Relaxed surfaces of RhGa8 (I4/mcm)

Miller indices refer to the conventional cell with roughly a = 6.4 Å, c = 15.1 Å. A slab's termination, or an adsorbate's site, needn't be the most stable one. Unless it was free, the lattice is the bulk crystal's, which may come from another functional.

A (001) slab (32 Ga and 4 Rh atoms), relaxed in r2SCAN with the first 16 atoms held:
36
Lattice="6.3886 0 0 0 6.3886 0 0 0 27.9984" pbc="T T F"
Ga 4.132 0.937 11.212
Ga 0.937 2.257 11.212
Ga 5.451 4.132 11.212
Ga 2.257 5.451 11.212
Rh 0 0 12.245
Rh 3.194 3.194 12.245
Ga 2.257 0.937 13.278
Ga 5.451 2.257 13.278
Ga 0.937 4.132 13.278
Ga 4.132 5.451 13.278
Ga 0 0 14.721
Ga 3.194 3.194 14.721
Ga 2.286 0.909 16.02
Ga 5.48 2.286 16.02
Ga 0.909 4.103 16.02
Ga 4.103 5.48 16.02
Ga 0 0 7.153
Ga 3.194 3.194 7.153
Ga 4.132 0.937 8.346
Ga 0.937 2.257 8.346
Ga 5.451 4.132 8.346
Ga 2.257 5.451 8.346
Ga 0 0 9.784
Ga 3.194 3.194 9.784
Ga 0 0 17.341
Ga 3.194 3.194 17.341
Ga 2.261 0.933 18.698
Ga 5.455 2.261 18.698
Ga 0.933 4.128 18.698
Ga 4.128 5.455 18.698
Rh 0 0 19.784
Rh 3.194 3.194 19.784
Ga 4.181 0.987 20.751
Ga 0.987 2.207 20.751
Ga 5.402 4.181 20.751
Ga 2.207 5.402 20.751

A (001) slab (64 Ga and 8 Rh atoms), relaxed in r2SCAN with the first 28 atoms held:
72
Lattice="6.3886 0 0 0 12.7772 0 0 0 29.4413" pbc="T T F"
Rh 0 0 12.245
Rh 3.194 3.194 12.245
Rh 0 6.389 12.245
Rh 3.194 9.583 12.245
Ga 2.257 0.937 13.278
Ga 5.451 2.257 13.278
Ga 0.937 4.132 13.278
Ga 4.132 5.451 13.278
Ga 2.257 7.326 13.278
Ga 5.451 8.646 13.278
Ga 0.937 10.52 13.278
Ga 4.132 11.84 13.278
Ga 0 0 14.721
Ga 3.194 3.194 14.721
Ga 0 6.389 14.721
Ga 3.194 9.583 14.721
Ga 2.286 0.909 16.02
Ga 5.48 2.286 16.02
Ga 0.909 4.103 16.02
Ga 4.103 5.48 16.02
Ga 2.286 7.297 16.02
Ga 5.48 8.674 16.02
Ga 0.909 10.492 16.02
Ga 4.103 11.868 16.02
Ga 0 0 17.32
Ga 3.194 3.194 17.32
Ga 0 6.389 17.32
Ga 3.194 9.583 17.32
Ga 5.997 0.02 7.148
Ga 2.803 9.563 7.148
Ga 5.275 10.511 8.227
Ga 2.081 11.849 8.227
Ga 1.289 1.783 8.298
Ga 4.483 7.799 8.298
Ga 3.941 0.944 8.599
Ga 0.747 8.639 8.599
Ga 6.113 3.747 8.877
Ga 2.918 5.836 8.877
Ga 3.402 3.293 9.62
Ga 0.208 6.29 9.62
Ga 3.12 9.662 9.799
Ga 6.314 12.698 9.799
Ga 1.014 2.221 11.129
Ga 4.208 7.362 11.129
Ga 5.437 10.515 11.161
Ga 2.242 11.845 11.161
Ga 4.133 0.97 11.255
Ga 0.938 8.613 11.255
Ga 5.443 4.156 11.357
Ga 2.249 5.427 11.357
Ga 2.336 0.908 18.697
Ga 5.445 2.239 18.679
Ga 0.947 4.139 18.651
Ga 4.142 5.444 18.651
Ga 2.25 7.344 18.679
Ga 5.53 8.675 18.697
Ga 0.993 10.551 19.036
Ga 4.187 11.809 19.036
Rh 3.206 3.24 19.742
Rh 0.012 6.343 19.742
Rh 0.065 0.098 19.761
Rh 3.259 9.485 19.761
Ga 1.001 2.341 20.687
Ga 5.437 4.153 20.709
Ga 2.243 5.43 20.709
Ga 4.195 7.242 20.687
Ga 4.151 1.22 20.855
Ga 0.957 8.363 20.855
Ga 5.394 10.186 20.97
Ga 2.199 12.174 20.97
Ga 2.428 9.98 22.192
Ga 5.622 12.38 22.192

A (110) slab (48 Ga and 6 Rh atoms), relaxed in r2SCAN with the first 18 atoms held:
54
Lattice="8.7988 0 0 -4.1602 7.7532 0 0 0 26.6071" pbc="T T F"
Ga 5.832 4.407 11.728
Ga 3.479 5.815 11.687
Ga 1.126 7.223 11.728
Ga 7.684 0.667 12.661
Rh 5.559 1.938 12.661
Ga 3.434 3.209 12.661
Ga 1.204 4.544 12.661
Rh -0.92 5.815 12.661
Ga -3.045 7.086 12.661
Ga 3.513 0.53 13.594
Ga 1.16 1.938 13.634
Ga -1.194 3.346 13.594
Ga 5.966 0.607 14.92
Ga 5.152 3.269 14.92
Ga 2.819 4.712 14.92
Ga -2.286 5.545 14.92
Ga 0.445 6.085 14.92
Ga 4.139 6.918 14.92
Ga 3.551 0.507 7.465
Ga -1.232 3.369 7.465
Ga 1.16 1.938 7.829
Ga 7.626 0.611 7.999
Ga 3.492 3.266 7.999
Ga 1.227 4.621 7.999
Ga -3.067 7.009 7.999
Rh 5.559 1.938 8.272
Rh -0.92 5.815 8.272
Ga 5.768 4.445 9.08
Ga 3.479 5.815 9.089
Ga 1.19 7.185 9.08
Ga 0.494 0.826 10.385
Ga 4.164 1.691 10.427
Ga 6.954 2.186 10.427
Ga 1.825 3.051 10.385
Ga -0.479 4.469 10.427
Ga -1.362 7.161 10.427
Ga 1.16 1.938 16.215
Ga 3.507 0.534 16.277
Ga -1.188 3.343 16.277
Rh 5.559 1.938 17.109
Rh -0.92 5.815 17.109
Ga 7.686 0.68 17.17
Ga 3.432 3.196 17.17
Ga 1.194 4.536 17.17
Ga -3.034 7.094 17.17
Ga 5.881 4.378 18.225
Ga 1.077 7.252 18.225
Ga 3.479 5.815 18.336
Ga 0.491 0.82 19.407
Ga 1.829 3.056 19.407
Ga 4.246 1.732 19.571
Ga 6.872 2.144 19.571
Ga -0.481 4.561 19.571
Ga -1.36 7.069 19.571

A (101) slab (32 Ga and 4 Rh atoms), relaxed in r2SCAN with the first 13 atoms held:
36
Lattice="6.3886 0 0 -3.1943 8.1985 0 0 0 25.8064" pbc="T T F"
Ga 0 8.151 10.823
Ga -2.286 6.6 11.154
Ga 0.937 3.549 11.327
Rh 3.194 2.232 11.788
Ga 0.937 0.916 12.249
Ga 0.909 6.063 12.422
Ga 3.194 4.513 12.753
Ga -0.937 2.819 13.054
Ga 4.132 0.402 13.464
Ga 3.194 6.906 13.765
Ga -0.909 5.355 14.096
Ga 2.257 2.304 14.269
Rh 0 0.988 14.73
Ga 4.331 2.884 7.609
Ga 0.07 1.424 7.846
Ga 2.289 4.587 7.908
Ga -1.566 5.446 7.968
Ga -1.242 7.91 8.402
Rh 0.111 3.711 8.951
Ga 2.592 7.548 9.229
Ga 2.313 2.256 9.271
Ga 0.718 5.972 9.679
Ga 4.236 4.095 10.241
Ga 5.462 1.69 10.484
Ga -0.912 7.763 15.044
Ga 2.082 4.759 15.479
Ga -0.198 3.362 15.74
Ga 4.194 1.522 16.023
Ga 2.242 7.315 16.466
Ga 1.148 1.087 16.987
Ga 3.995 3.854 17.235
Ga -2.004 6.352 17.443
Rh -0.022 7.816 17.388
Ga 1.532 3.411 18.073
Ga 0.519 5.604 18.091
Ga 3.307 1.612 18.767

A (211) slab (64 Ga and 8 Rh atoms), relaxed in r2SCAN with the first 32 atoms held:
72
Lattice="8.7988 0 0 1.8409 12.4763 0 0 0 25.0859" pbc="T T F"
Rh 7.4 9.034 10.438
Ga 7.127 11.673 10.462
Ga 5.98 3.574 10.74
Ga 9.446 7.384 10.797
Ga 7.639 0.524 10.934
Ga 9.525 10.219 10.898
Ga 2.286 4.35 11.041
Ga 8.354 4.855 11.237
Ga 3.001 8.681 11.345
Ga 2.956 11.463 11.381
Ga 1.194 1.821 11.481
Ga 4.66 5.631 11.539
Rh 3.24 0.171 11.841
Ga 5.354 10.008 11.817
Ga 6.993 6.975 12.061
Ga 5.364 1.356 12.301
Ga 7.595 2.6 12.785
Ga 7.807 9.457 13.025
Rh 0.92 3.785 13.245
Ga 9.446 6.424 13.269
Ga 10.14 10.802 13.547
Ga 2.967 2.134 13.605
Ga 3.045 4.97 13.705
Ga 3.001 7.751 13.741
Ga 6.446 11.578 13.849
Ga 3.715 12.082 14.044
Ga 5.32 3.432 14.152
Ga 5.275 6.213 14.188
Ga 6.979 0.381 14.346
Ga 5.354 9.048 14.288
Ga 7.673 4.759 14.624
Rh 7.4 7.398 14.648
Ga 1.319 0.715 7.09
Ga 5.506 3.02 7.564
Ga 1.35 7.581 7.673
Rh 3.367 1.867 7.844
Ga 2.988 4.35 7.877
Ga 5.349 0.287 8.019
Ga 3.638 9.125 8.037
Ga 8.653 9.734 8.161
Ga 6.128 10.164 8.287
Ga 7.805 1.093 8.364
Ga 5.393 5.608 8.526
Ga 2.084 11.162 8.545
Ga 7.665 3.984 8.632
Ga 7.671 6.984 8.748
Ga 1.163 2.71 8.968
Rh 0.919 5.403 9.059
Ga 4.696 12.242 9.223
Ga 3.065 6.612 9.544
Ga 5.25 7.986 9.902
Ga 3.729 2.274 10.259
Ga 0.431 1.682 14.827
Ga 9.55 8.446 15.184
Ga 2.936 9.82 15.542
Ga 1.305 4.19 15.863
Rh 5.082 11.029 16.027
Ga 2.997 1.245 16.118
Ga 7.129 9.449 16.338
Ga 3.918 5.27 16.541
Ga 7.135 12.448 16.454
Ga 9.407 10.824 16.56
Ga 5.154 2.863 16.722
Ga 8.672 6.268 16.799
Ga 6.147 6.698 16.925
Ga 2.363 7.308 17.049
Ga 7.61 3.669 17.066
Rh 0.793 2.089 17.242
Ga 3.013 12.082 17.209
Ga 4.651 8.851 17.413
Ga 7.453 0.936 17.522
Ga 2.842 3.241 17.996
